Relaxed structures: amorphous Y0.9In0.1O1.5 on 4H-SiC

The learned potential PET-MAD made the insulator by melting and quenching. DFT then relaxed each cell, the stacks only partly.

A cell of the glass alone (4 In, 60 O and 36 Y atoms), relaxed in r2SCAN:
100
Lattice="11.7933 -0.1185 0.1436 -0.1185 11.2419 0.0215 0.1436 0.0215 11.4966" pbc="T T T"
Y 2.344 2.08 0.045
Y 0.834 5.736 0.128
In 1.454 9.159 0.502
O 8.527 9.309 0.799
Y 4.361 10.592 0.763
O 8.682 6.511 0.873
O 5.744 5.941 1.046
O 2.208 11.058 1.145
O 2.285 7.207 1.215
O 11.069 4.175 1.284
Y 6.977 7.798 1.326
O 11.34 9.707 1.267
In 7.277 1.707 1.368
O 11.39 7.101 1.56
Y 9.628 10.914 1.656
O 9.653 1.831 1.921
O 4.786 8.74 1.972
O 1.454 2.194 2.189
O 6.267 3.077 2.496
Y 9.919 5.778 2.483
O 7.624 -0.015 2.618
O 4.482 0.245 2.905
Y 11.364 2.814 3.048
Y 2.297 0.445 3.237
Y 6.087 5.189 3.209
Y 3.164 7.564 3.226
In 11.38 8.768 3.167
O 1.581 9.289 3.424
O 6.737 7.488 3.497
O 4.019 5.662 3.722
Y 5.82 9.791 3.795
O 8.232 5.208 3.995
O 10.332 10.56 3.951
Y 5.249 2.024 4.104
O 10.197 7.412 4.144
O 11.194 4.696 4.246
Y 8.609 0.536 4.55
O 10.094 2.152 4.798
O 3.202 2.265 4.807
O 4.13 8.905 4.957
O 6.442 0.621 5.128
O 1.926 6.935 5.107
O 5.532 3.961 5.193
Y 8.152 7.391 5.184
O 1.475 0.064 5.334
In 9.377 4.065 5.34
Y 3.338 4.512 5.433
O 7.361 9.435 5.355
Y 11.6 6.398 5.715
Y 1.95 9.148 5.749
Y 11.066 10.831 6.208
O 9.527 5.91 6.52
O 9.036 0.08 6.65
O 11.701 8.666 6.592
Y 4.653 7.585 6.672
Y 2.797 1.269 6.784
O 6.733 6.809 6.82
O 8.282 3.262 6.91
Y 6.583 10.765 7.027
Y 6.507 4.607 7.133
O 4.204 5.499 7.122
O 2.488 3.256 7.55
O 0.275 5.547 7.595
O 2.815 8.388 7.644
O 4.692 0.534 7.675
O 11.313 1.105 7.909
Y 9.138 1.718 8.144
O 5.564 9.079 8.064
O 1.749 11.002 8.153
Y 0.611 3.314 8.662
Y 9.868 5.475 8.682
Y 1.097 7.411 8.71
O 7.391 0.553 8.848
O 5.695 3.563 8.766
Y 3.597 10.102 8.911
Y 6.926 7.496 9.063
Y 3.656 4.646 9.186
O 7.8 5.476 9.239
O 10.251 3.414 9.268
O 8.836 8.523 9.546
Y 5.531 1.629 9.676
Y 11.788 11.071 9.68
O 5.234 6.161 9.77
O 2.48 6.494 10.045
O 0.443 9.058 10.138
O 11.268 6.309 10.239
O 3.778 0.628 10.401
O 1.764 3.99 10.393
O 0.524 1.766 10.494
Y 7.818 10.313 10.485
O 9.818 0.373 10.793
Y 6.486 4.577 10.862
O 6.225 8.66 10.924
O 3.401 9.192 10.881
O 4.456 3.31 10.994
O 7.998 2.958 11.272
Y 10.243 7.99 11.339
Y 10.218 2.645 11.374
Y 4.286 7.273 11.37
O 6.416 0.464 11.507

A cell of the glass alone (4 In, 60 O and 36 Y atoms), relaxed in r2SCAN:
100
Lattice="11.4948 0.0474 -0.2186 0.0474 11.3437 -0.2311 -0.2186 -0.2311 11.5118" pbc="T T T"
Y 9.572 3.033 -0.219
Y 7.826 6.037 -0.135
Y 9.292 9.184 -0.088
O 1.039 7.246 0.223
O 7.862 1.714 0.403
O 4.937 1.7 0.528
O 2.007 10.024 0.677
O 0.134 4.381 0.77
O 4.045 7.084 0.807
Y 5.676 8.684 0.784
Y 0.23 0.312 0.897
O 7.448 10.191 0.958
O 9.337 7.293 1.152
O 8.552 4.344 1.341
Y 6.46 3.178 1.425
Y 3.69 0.035 1.523
Y 11.288 6.406 1.548
O 10.334 10.385 1.468
Y 2.327 3.687 1.589
O 10.257 1.777 1.701
O 6.646 6.838 1.718
O 1.97 1.421 1.842
Y 2.396 8.078 1.904
Y 8.466 0.542 2.332
O 4.233 9.287 2.444
O 4.487 3.956 2.472
O 2.286 5.817 2.57
Y 4.872 6.026 2.717
Y 10.487 3.54 2.9
Y 8.282 6.765 3.122
O 6.973 2.011 3.216
O 0.572 8 3.273
O 10.253 5.667 3.359
In 10.824 9.73 3.359
O 1.147 3.402 3.604
O 3.9 0.46 3.801
O 9.287 11.064 4.072
O 9.466 8.284 4.244
O 6.879 5.403 4.255
Y 1.966 1.487 4.366
Y 4.709 9.826 4.535
Y 2.575 4.881 4.56
O 0.625 11.048 4.606
Y 5.39 1.818 4.739
O 6.433 8.275 4.679
O 9.786 2.876 4.801
O 4.108 6.423 4.808
Y 11.074 6.922 5.071
O 6.372 11.119 5.107
O 3.527 3.02 5.229
Y 8.065 9.62 5.341
Y 8.097 4.109 5.532
Y 10.255 1.039 5.948
In 5.897 6.606 5.902
O 9.75 5.491 6.146
O 1.379 5.658 6.128
O 3.224 9.529 6.1
O 1.15 1.996 6.426
In 1.252 10.088 6.418
O 6.748 2.69 6.537
O 0.451 8.245 6.658
O 8.691 11.199 6.84
O 4.375 0.912 6.896
Y -0.065 4.087 7.11
O 7.13 5.44 7.256
Y 2.639 7.417 7.297
O 8.464 8.347 7.293
Y 6.617 0.656 7.443
Y 3.127 2.68 7.401
O 11.387 11.148 7.358
O 4.908 7.422 7.586
O 10.238 2.488 7.653
Y 9.082 6.162 8.222
Y 3.803 10.751 8.201
Y 9.721 9.914 8.312
O 5.851 10.305 8.394
O 11.078 5.641 8.549
O 2.189 9.357 8.495
O 1.371 3.548 8.69
Y 6.574 3.773 8.692
O 4.38 4.038 8.677
Y 6.68 8.332 8.753
Y 0.485 1.542 8.947
O 2.822 1.245 9.273
O 6.064 1.708 9.354
O 2.389 6.677 9.38
O 8.433 4.394 9.784
O 8.091 10.092 9.754
O 8.5 7.347 9.942
O 10.901 9.635 10.202
Y 0.982 5.105 10.259
Y 1.344 8.63 10.348
In 4.167 2.586 10.353
Y 4.219 5.816 10.362
O 5.917 7.212 10.488
O 10.937 1.419 10.562
Y 6.38 -0.01 10.861
O 5.829 4.286 11.014
O 2.836 4.075 11.146
O 4.621 10.094 11.089

A cell of the glass alone (4 In, 60 O and 36 Y atoms), relaxed in r2SCAN:
100
Lattice="11.3217 0.1595 -0.0655 0.1595 11.6334 -0.2246 -0.0655 -0.2246 11.4601" pbc="T T T"
In 9.006 8.269 -0.203
Y 0.919 1.739 -0.027
Y 3.562 4.158 0.108
Y 0.397 10.108 0.06
O 4.409 1.92 0.184
O 8.641 4.601 0.203
Y 3.302 7.622 0.178
O 7.769 1.485 0.286
Y 10.908 5.075 0.315
O 7.605 9.579 0.429
Y 4.02 11.45 0.786
O 1.569 3.84 0.856
O 9.829 6.999 1.11
O 5.636 4.272 1.161
O 1.367 8.25 1.442
O 6.888 6.744 1.522
In 6.246 2.324 1.568
O 3.437 5.881 1.593
O 4.22 9.091 1.606
Y 9.507 1.055 1.739
O 6.077 11.669 1.68
O 10.415 10.562 1.918
O 0.147 1.672 2.02
Y 6.439 8.834 2.165
O 8.211 3.053 2.322
Y 8.595 5.336 2.345
O 2.672 11.386 2.549
O 11.007 5.27 2.585
Y 11.06 7.58 2.821
Y 5.346 5.65 2.876
Y 1.918 4.92 3.045
Y 2.426 9.341 2.99
O 7.713 9.767 3.68
Y 1.266 1.202 3.816
O 5.776 2.227 3.781
In 6.611 0.086 3.887
O 8.582 0.835 3.957
O 2.241 3.096 4.006
O 7.123 5.02 4.074
O 9.346 6.902 4.104
O 5.714 7.518 4.109
Y 9.864 10.536 4.066
O 0.367 9.109 4.193
In 7.835 2.988 4.337
O 3.954 5.137 4.513
O 1.082 6.465 4.514
O 9.92 3.343 4.809
O 3.172 8.874 4.962
O 11.204 0.419 5.091
Y 4.051 2.862 5.159
Y 10.578 5.31 5.268
Y 7.568 7.024 5.314
O 5.867 11.488 5.48
O 2.799 1.026 5.703
Y 4.181 7.033 5.696
Y 1.223 8.336 6.033
Y 3.996 10.636 6.045
Y 9.845 1.644 6.158
O 7.591 2.263 6.384
O 8.498 5.331 6.423
O 9.158 11.212 6.587
O 5.732 6.288 7.157
O 4.586 3.445 7.259
Y 6.781 4.12 7.271
O 11.243 5.314 7.324
O 2.587 6.904 7.347
O 8.131 7.997 7.258
O 1.883 10.262 7.28
Y 6.985 0.224 7.406
O 10.949 8.09 7.373
O 4.683 9.093 7.473
Y 1.712 0.837 7.569
O 11.259 2.217 7.652
Y 9.483 9.566 8.017
O 3.857 0.224 8.208
Y 9.225 6.14 8.3
Y 4.01 5.537 8.574
Y 6.303 8.193 8.612
O 7.479 10.204 8.781
Y 0.622 3.784 8.894
O 7.909 4.37 9.037
Y 0.939 7.053 9.009
Y 3.282 9.971 9.104
O 6.734 1.481 9.16
Y 4.545 2.002 9.27
O 2.265 2.346 9.415
O 5.048 4.126 9.902
O 10.828 5.865 9.87
O 7.819 7.019 9.866
O 2.346 5.432 9.999
O 10.371 8.94 10.033
O 4.927 6.943 10.081
O 2.023 8.508 10.192
Y 8.569 2.638 10.265
O 10.718 3.071 10.412
O 4.931 10.288 10.483
Y 6.932 11.068 10.726
Y 6.66 5.398 10.926
O 2.127 11.192 10.909
O 10.425 0.308 11.19

A cell of the glass alone (4 In, 60 O and 36 Y atoms), relaxed in r2SCAN:
100
Lattice="11.3314 0.1612 -0.0806 0.1612 11.5907 0.0368 -0.0806 0.0368 11.461" pbc="T T T"
Y 8.531 6.866 0.133
O 7.214 2.993 0.153
Y 1.132 7.656 0.169
O 6.498 5.968 0.397
In 5.935 1.321 0.756
Y 2.894 2.763 0.917
Y 10.803 0.552 0.968
Y 7.941 10.022 1.031
Y 4.589 8.585 1.142
O 2.464 9.108 1.176
O 9.623 5.33 1.3
In 9.033 3.387 1.378
In 2.715 11.349 1.366
Y 5.752 4.427 1.75
O 3.468 4.693 1.765
O 9.391 8.126 1.942
O 4.49 10.65 1.981
O 9.548 10.928 2.024
O 7.049 0.416 2.208
O 4.881 2.429 2.218
O 6.483 8.92 2.344
O 1.195 6.809 2.438
O 10.267 2.012 2.537
O 0.964 10.825 2.609
O 2.33 1.57 2.767
O 7.587 3.485 2.934
Y 10.439 6.479 2.892
O 3.841 7.783 3.313
Y 1.844 8.889 3.331
Y 3.003 5.763 3.416
O 5.515 5.511 3.62
Y 5.894 10.92 3.58
Y 8.567 1.252 3.698
Y 9.663 9.714 3.818
Y 5.978 7.662 4.203
Y 4.02 2.415 4.281
Y 0.92 0.602 4.371
O 11.275 8.245 4.632
O 7.903 10.96 4.623
O 9.625 5.362 4.653
Y 7.229 4.522 4.823
O 8.199 8.277 4.839
O 10.421 11.517 4.909
O 5.222 0.749 5.14
O 2.867 4.268 5.135
O 2.158 10.101 5.177
O 5.407 9.53 5.287
O 8.241 2.508 5.593
O 2.669 1.271 5.668
O 5.555 3.46 5.786
O 0.001 2.006 6.025
Y 9.731 7.203 6.012
O 6.326 6.304 6.054
Y 9.905 3.735 6.431
Y 7.359 9.773 6.383
Y 3.887 10.957 6.38
Y 4.373 5.261 6.671
Y 6.477 1.684 6.793
Y 1.833 2.912 6.845
Y 1.37 8.596 6.766
Y 10.017 0.511 7.087
O 3.031 7.041 7.054
O 8.907 5.552 7.218
O 8.656 8.442 7.556
O 11.182 7.459 7.718
O 11.352 10.295 7.666
O 8.027 11.541 7.757
O 4.967 0.268 8.037
Y 7.149 6.873 8.017
O 5.973 8.805 7.982
O 3.462 3.77 8.068
O 2.803 9.778 8.084
O 9.516 2.511 8.195
O 0.274 4.161 8.171
O 1.863 1.475 8.628
O 6.385 2.59 8.845
O 5.179 5.976 8.761
In 10.303 5.824 8.858
Y 4.021 8.054 8.864
Y 10.081 9.075 9.2
Y 4.116 1.925 9.264
Y 1.345 10.973 9.425
O 10.403 0.434 9.489
Y 6.346 10.377 9.454
O 8.199 5.727 9.703
Y 8.308 1.62 9.791
Y 0.128 2.439 9.782
Y 2.859 4.998 9.818
Y 6.344 4.518 10.092
O 2.73 7.064 10.442
O 10.508 7.134 10.453
O 8.159 9.009 10.536
O 4.943 9.252 10.588
O 0.396 9.465 10.635
O 4.364 3.755 10.799
O 1.48 3.778 10.888
O 7.261 11.69 10.964
O 9.839 2.387 11.24
O 3.991 1.06 11.273
O 1.271 0.777 11.383

A cell of the glass alone (4 In, 60 O and 36 Y atoms), relaxed in r2SCAN:
100
Lattice="11.566 0.2273 0.11 0.2273 11.4386 0.0025 0.11 0.0025 11.6197" pbc="T T T"
O 5.998 1.962 0.332
O 2.744 8.079 0.261
O 6.232 10.58 0.37
O 8.712 1.576 0.551
O 1.318 5.538 0.669
O 5.221 4.903 0.769
Y 3.406 6.258 1.143
Y 1.936 9.99 1.113
O 3.336 1.521 1.309
Y 7.082 6.027 1.556
O 7.581 8.164 1.582
O 0.39 0.239 1.738
Y 5.418 9 1.703
Y 4.81 3.052 1.835
Y 7.243 0.443 1.863
O 9.404 10.571 1.87
O 0.41 8.204 2.027
Y 9.639 8.386 2.302
Y 0.326 5.256 2.539
O 5.122 6.993 2.541
O 3.488 9.72 2.609
O 9.895 6.264 2.921
Y 1.979 1.625 3.099
O 6.241 2.128 3.161
O 6.185 10.334 3.288
Y 10.373 0.357 3.434
O 9.978 2.57 3.49
O 2.119 6.179 3.467
O 7.333 5.228 3.576
O 3.651 3.172 3.739
O 0.988 3.574 3.726
In 1.197 8.02 4.019
O 8.239 0.569 4.095
Y 8.009 3.068 4.102
Y 5.85 6.743 4.535
O 0.438 0.94 4.617
O 8.771 8.483 4.598
Y 4.35 10.111 4.584
O 11.469 9.963 4.674
O 3.099 0.549 4.767
Y 9.066 6.24 4.968
Y 7.532 10.326 4.995
Y 4.973 1.918 5.072
In 11.081 2.971 5.248
Y 2.509 4.53 5.189
O 11.421 7.049 5.425
O 2.559 8.975 5.399
O 4.303 5.809 5.593
O 9.455 4.253 5.743
O 5.569 8.556 5.786
Y 1.402 10.919 5.933
O 6.776 3.05 6.003
O 5.85 11.448 6.063
O 7.142 6.121 6.233
Y 10.322 8.899 6.289
O 3.958 3.218 6.62
O 0.742 3.681 6.575
Y 3.543 7.564 6.905
O 10.19 1.8 7.119
Y 5.631 4.724 7.074
O 8.402 10.067 7.125
O 2.1 5.93 7.314
O 9.527 7.122 7.34
Y 11.399 5.845 7.372
Y 8.484 3.231 7.524
O 11.562 10.229 7.607
Y 7.195 7.871 7.655
O 1.754 0.711 7.773
Y 6.52 11.375 8.147
In 3.263 2.068 8.157
O 5.244 6.76 8.27
Y 9.813 11.425 8.444
Y 0.126 2.394 8.451
O 2.796 8.827 8.497
O 7.87 1.432 8.802
O 10.091 4.224 8.805
O 6.787 4.132 8.884
O 6.197 9.486 9.142
O 4.748 1.115 9.156
O 2.03 3.256 9.326
Y 1.516 10.449 9.265
In 2.163 5.306 9.381
O 0.234 6.185 9.504
O 7.776 7.143 9.636
O 11.164 0.879 9.785
Y 9.504 6 10.141
Y 4.224 8.507 10.096
Y 5.982 5.749 10.246
O 9.169 10.461 10.292
O 3.731 6.041 10.395
Y 7.691 2.712 10.761
O 3.236 10.522 10.81
Y 7.754 8.968 10.967
O 0.542 9.638 11.046
Y 4.538 0.558 11.282
O 8.016 4.889 11.394
Y 0.573 7.447 11.399
O 5.766 7.636 11.46
O 9.955 7.534 11.684
Y 10.569 11.488 11.717

A periodic stack with two interfaces, and hydrogen caps where the channel is cut (120 C, 24 H, 4 In, 69 O, 120 Si and 34 Y atoms), relaxed in r2SCAN:
371
Lattice="9.2284 5.328 0 -9.2284 5.328 0 0 0 47.8924" pbc="T T T"
Si -6.128 5.312 0.008
Si 1.526 8 0.031
Si -0.015 5.313 0.056
Si -1.527 7.992 0.37
C 0.015 1.799 0.542
C -3.063 1.769 0.591
C -4.611 4.433 0.629
C -1.57 4.447 0.612
C 1.547 4.44 0.603
C -7.689 4.452 0.615
C 4.601 4.474 0.607
C 7.721 4.457 0.596
C -6.108 7.096 0.628
C 3.074 7.123 0.598
C -3.078 7.123 0.655
C 0.007 7.093 0.685
Si 0.005 1.781 2.475
Si -7.685 4.446 2.507
Si -4.613 4.432 2.506
Si -1.548 4.431 2.506
Si 1.544 4.434 2.494
Si 7.697 4.45 2.538
Si 4.602 4.452 2.492
Si -6.146 7.104 2.506
Si 3.082 7.107 2.488
Si 6.15 7.104 2.486
Si -3.083 7.102 2.558
Si 0.006 7.098 2.575
C -1.538 0.888 3.142
C 1.538 0.888 3.142
C -6.152 3.552 3.142
C -3.076 3.552 3.142
C 0 3.552 3.142
C 3.076 3.552 3.142
C 6.152 3.552 3.142
C -4.614 6.216 3.142
C -1.538 6.216 3.142
C 1.538 6.216 3.142
C 4.614 6.216 3.142
C 0 8.88 3.142
Si -1.538 0.888 5.036
Si 1.538 0.888 5.036
Si -6.152 3.552 5.036
Si -3.076 3.552 5.036
Si 0 3.552 5.036
Si 3.076 3.552 5.036
Si 6.152 3.552 5.036
Si -4.614 6.216 5.036
Si -1.538 6.216 5.036
Si 1.538 6.216 5.036
Si 4.614 6.216 5.036
Si 0 8.88 5.036
C -3.076 1.776 5.666
C 0 1.776 5.666
C 3.076 1.776 5.666
C -7.69 4.44 5.666
C -4.614 4.44 5.666
C -1.538 4.44 5.666
C 1.538 4.44 5.666
C 4.614 4.44 5.666
C 7.69 4.44 5.666
C -3.076 7.104 5.666
C 0 7.104 5.666
C 3.076 7.104 5.666
Si -3.076 1.776 7.554
Si 0 1.776 7.554
Si 3.076 1.776 7.554
Si -7.69 4.44 7.554
Si -4.614 4.44 7.554
Si -1.538 4.44 7.554
Si 1.538 4.44 7.554
Si 4.614 4.44 7.554
Si 7.69 4.44 7.554
Si -3.076 7.104 7.554
Si 0 7.104 7.554
Si 3.076 7.104 7.554
C 0 0 8.178
C -4.614 2.664 8.178
C -1.538 2.664 8.178
C 1.538 2.664 8.178
C 4.614 2.664 8.178
C -6.152 5.328 8.178
C -3.076 5.328 8.178
C 0 5.328 8.178
C 3.076 5.328 8.178
C 6.152 5.328 8.178
C -1.538 7.992 8.178
C 1.538 7.992 8.178
Si 0 0 10.071
Si -4.614 2.664 10.071
Si -1.538 2.664 10.071
Si 1.538 2.664 10.071
Si 4.614 2.664 10.071
Si -6.152 5.328 10.071
Si -3.076 5.328 10.071
Si 0 5.328 10.071
Si 3.076 5.328 10.071
Si 6.152 5.328 10.071
Si -1.538 7.992 10.071
Si 1.538 7.992 10.071
C -3.076 1.776 10.702
C 0 1.776 10.702
C 3.076 1.776 10.702
C -7.69 4.44 10.702
C -4.614 4.44 10.702
C -1.538 4.44 10.702
C 1.538 4.44 10.702
C 4.614 4.44 10.702
C 7.69 4.44 10.702
C -3.076 7.104 10.702
C 0 7.104 10.702
C 3.076 7.104 10.702
H -3.076 1.776 11.772
H 0 1.776 11.772
H 3.076 1.776 11.772
H -7.69 4.44 11.772
H -4.614 4.44 11.772
H -1.538 4.44 11.772
H 1.538 4.44 11.772
H 4.614 4.44 11.772
H 7.69 4.44 11.772
H -3.076 7.104 11.772
H 0 7.104 11.772
H 3.076 7.104 11.772
H -3.076 1.776 15.632
H 0 1.776 15.632
H 3.076 1.776 15.632
H -7.69 4.44 15.632
H -4.614 4.44 15.632
H -1.538 4.44 15.632
H 1.538 4.44 15.632
H 4.614 4.44 15.632
H 7.69 4.44 15.632
H -3.076 7.104 15.632
H 0 7.104 15.632
H 3.076 7.104 15.632
C -3.076 1.776 16.702
C 0 1.776 16.702
C 3.076 1.776 16.702
C -7.69 4.44 16.702
C -4.614 4.44 16.702
C -1.538 4.44 16.702
C 1.538 4.44 16.702
C 4.614 4.44 16.702
C 7.69 4.44 16.702
C -3.076 7.104 16.702
C 0 7.104 16.702
C 3.076 7.104 16.702
Si 0 0 17.333
Si -4.614 2.664 17.333
Si -1.538 2.664 17.333
Si 1.538 2.664 17.333
Si 4.614 2.664 17.333
Si -6.152 5.328 17.333
Si -3.076 5.328 17.333
Si 0 5.328 17.333
Si 3.076 5.328 17.333
Si 6.152 5.328 17.333
Si -1.538 7.992 17.333
Si 1.538 7.992 17.333
C 0 0 19.227
C -4.614 2.664 19.227
C -1.538 2.664 19.227
C 1.538 2.664 19.227
C 4.614 2.664 19.227
C -6.152 5.328 19.227
C -3.076 5.328 19.227
C 0 5.328 19.227
C 3.076 5.328 19.227
C 6.152 5.328 19.227
C -1.538 7.992 19.227
C 1.538 7.992 19.227
Si -3.076 1.776 19.85
Si 0 1.776 19.85
Si 3.076 1.776 19.85
Si -7.69 4.44 19.85
Si -4.614 4.44 19.85
Si -1.538 4.44 19.85
Si 1.538 4.44 19.85
Si 4.614 4.44 19.85
Si 7.69 4.44 19.85
Si -3.076 7.104 19.85
Si 0 7.104 19.85
Si 3.076 7.104 19.85
C -3.076 1.776 21.738
C 0 1.776 21.738
C 3.076 1.776 21.738
C -7.69 4.44 21.738
C -4.614 4.44 21.738
C -1.538 4.44 21.738
C 1.538 4.44 21.738
C 4.614 4.44 21.738
C 7.69 4.44 21.738
C -3.076 7.104 21.738
C 0 7.104 21.738
C 3.076 7.104 21.738
Si -1.538 0.888 22.369
Si 1.538 0.888 22.369
Si -6.152 3.552 22.369
Si -3.076 3.552 22.369
Si 0 3.552 22.369
Si 3.076 3.552 22.369
Si 6.152 3.552 22.369
Si -4.614 6.216 22.369
Si -1.538 6.216 22.369
Si 1.538 6.216 22.369
Si 4.614 6.216 22.369
Si 0 8.88 22.369
C -1.538 0.888 24.262
C 1.538 0.888 24.262
C -6.152 3.552 24.262
C -3.076 3.552 24.262
C 0 3.552 24.262
C 3.076 3.552 24.262
C 6.152 3.552 24.262
C -4.614 6.216 24.262
C -1.538 6.216 24.262
C 1.538 6.216 24.262
C 4.614 6.216 24.262
C 0 8.88 24.262
Si -3.076 1.778 24.882
Si 0.01 1.762 24.895
Si 3.078 1.78 24.895
Si -4.618 4.438 24.883
Si -1.545 4.431 24.911
Si 1.533 4.441 24.906
Si 4.608 4.437 24.904
Si -3.079 7.109 24.889
Si -0.002 7.102 24.924
Si 3.089 7.104 24.902
Si -1.544 9.762 24.894
Si 1.538 9.761 24.874
C -3.067 1.778 26.747
C 1.534 9.736 26.733
C 0.041 1.722 26.793
C 3.077 1.786 26.777
C -4.635 4.446 26.75
C -1.567 4.408 26.835
C 1.511 4.447 26.809
C 4.59 4.436 26.796
C 7.661 4.424 26.778
C -3.088 7.114 26.771
C 3.119 7.102 26.797
C -0.006 7.098 26.863
Si -1.509 2.567 27.383
Si -4.557 2.698 27.433
Si 1.558 2.668 27.414
Si 4.604 2.665 27.431
Si -6.185 5.321 27.367
Si 3.06 5.331 27.424
Si -3.135 5.352 27.367
Si 6.127 5.351 27.389
Si -1.581 7.99 27.443
Si 1.593 7.989 27.397
Si -0.001 10.562 27.38
Si -0.041 5.305 27.469
O -1.372 2.396 29.016
O -6.276 5.37 28.969
O -3.237 5.44 29.007
O 6.063 5.431 28.994
O 1.725 8.008 29.036
O 0.02 10.343 29.027
O 1.554 2.746 29.08
O -4.421 2.79 29.071
O -0.172 5.197 29.142
O 2.945 5.373 29.075
O -4.592 7.977 29.09
O -1.657 8.036 29.114
Y -1.968 4.114 30.112
Y 0.429 1.366 30.27
Y 0.041 8.42 30.325
Y 5.884 4.002 30.443
Y -4.937 6.152 30.363
Y 3.422 7.161 30.386
Y 1.463 4.581 30.52
O 1.186 6.663 31.321
O -0.254 3.228 31.381
O -7.029 6.067 31.496
O 4.295 5.332 31.622
O -1.392 9.632 31.689
O -3.274 4.89 31.78
O -4.274 7.735 31.958
O 3.411 8.48 32.233
O 1.725 4.268 32.989
In -3.996 3.382 33.138
Y 3.949 4.003 33.196
Y -6.918 4.908 33.193
Y -3.023 6.536 33.375
In -0.095 3.094 33.455
Y 0.976 6.533 33.505
O 0.656 8.755 33.624
O -2.195 2.433 33.65
Y -1.126 9.899 33.824
O -1.001 5.752 33.91
O 0.584 0.966 33.968
O -4.768 5.333 34.119
O -3.029 8.603 34.341
O 4.592 8 35.142
O 3.882 4.602 35.352
O -0.277 3.216 35.668
O 1.303 6.303 35.705
Y -2.515 2.051 35.833
Y 0.87 1.432 36.183
Y -0.687 5.37 36.211
O 8.048 5.643 36.24
Y -4.518 4.788 36.27
Y 3.425 6.476 36.255
Y -4.288 8.165 36.252
O -2.869 6.344 36.422
O -6.033 6.505 36.613
O -2.688 3.66 37.248
O 5.314 6.42 37.459
O -5.698 3.799 37.876
O 5.758 3.354 38.067
O 0.805 1.608 38.321
Y 7.142 4.998 38.25
O -0.569 5.327 38.373
Y -6.489 5.669 38.847
Y -2.341 6.784 38.828
Y -3.943 2.859 38.919
O -0.926 8.548 38.913
Y -0.675 3.176 39.082
O -4.473 6.095 39.556
O -2.195 1.404 39.682
O -2.409 4.077 40.186
O -7.672 4.819 40.514
Y 0.345 8.289 40.576
O -4.742 3.198 41.045
O -0.096 2.838 41.19
O -1.799 6.728 41.151
Y -3.784 5.314 41.498
O 1.44 6.473 41.466
Y -2.542 2.293 41.782
Y 0.378 0.682 41.952
Y -0.3 4.98 41.998
O -0.747 9.436 42.042
In 3.218 7.367 42.208
O -2.392 4.203 42.927
Y -2.107 7.95 42.928
O 4.976 6.575 42.969
O -4.039 6.832 43.204
O -1.353 1.403 43.45
O -7.537 6.111 43.767
O -0.801 6.607 43.843
O 2.109 8.098 43.778
O 0.413 4.198 43.926
Y 0.211 2.155 44.88
Y -1.739 4.906 44.917
Y 1.368 6.178 44.888
Y 5.932 6.787 44.937
Y -5.444 6.876 44.925
In 1.616 9.64 45.055
O -1.574 2.772 46.148
O 0.12 0.07 46.159
O 1.835 2.582 46.226
O -4.522 2.655 46.209
O 6.262 5.223 46.246
O -6.129 5.255 46.242
O 2.94 5.452 46.178
O -0.104 5.431 46.338
O -3.233 5.519 46.268
O 1.28 7.973 46.307
O -4.48 8.066 46.277
Si -4.606 2.668 47.821
Si -1.554 2.685 47.841
Si 1.623 2.667 47.846
Si -9.188 5.349 47.81
Si 6.147 5.309 47.849
Si 3.061 5.36 47.79
Si 4.633 2.719 47.88
Si -3.12 5.353 47.879
